Relaxed crystal structures

PtBe2 (I4/mmm), relaxed in r2SCAN:
{"group": "I4/mmm", "cell": {"a": 3.116, "c": 7.071}, "sites": [["Pt", "2a", 0, 0, 0], ["Be", "4d", 0, 0.5, 0.25]]}

HfBe2 (I41/amd), relaxed in r2SCAN:
{"group": "I4_1/amd", "origin": 1, "cell": {"a": 3.523, "c": 12.66}, "sites": [["Hf", "4a", 0, 0, 0], ["Be", "8e", 0, 0, 0.4172]]}

ZrBe2 (I41/amd), relaxed in r2SCAN:
{"group": "I4_1/amd", "origin": 1, "cell": {"a": 3.58, "c": 12.838}, "sites": [["Zr", "4a", 0, 0, 0], ["Be", "8e", 0, 0, 0.4171]]}

ZrBe2 (Imma), relaxed in r2SCAN:
{"group": "Imma", "cell": {"a": 3.786, "b": 3.309, "c": 26.216}, "sites": [["Zr", "4e", 0, 0.25, 0.0608], ["Zr", "4e", 0, 0.25, 0.312], ["Be", "4e", 0, 0.25, 0.5231], ["Be", "4e", 0, 0.25, 0.6042], ["Be", "4e", 0, 0.25, 0.7709], ["Be", "4e", 0, 0.25, 0.8551]]}

ZrBe2 (P42/mmc), relaxed in r2SCAN:
{"group": "P4_2/mmc", "cell": {"a": 3.577, "c": 12.868}, "sites": [["Zr", "2c", 0, 0.5, 0], ["Zr", "2e", 0, 0, 0.25], ["Be", "4i", 0, 0.5, 0.417], ["Be", "4h", 0.5, 0.5, 0.1681]]}

AuBe2 (I4/mmm), relaxed in r2SCAN:
{"group": "I4/mmm", "cell": {"a": 3.188, "c": 7.286}, "sites": [["Au", "2a", 0, 0, 0], ["Be", "4d", 0, 0.5, 0.25]]}

AuBe2 (P-62m), relaxed in r2SCAN:
{"group": "P-62m", "cell": {"a": 5.802, "c": 3.475}, "sites": [["Be", "2c", "1/3", "2/3", 0], ["Be", "1b", 0, 0, 0.5], ["Be", "3f", 0.2228, 0, 0], ["Au", "3g", 0.5966, 0, 0.5]]}
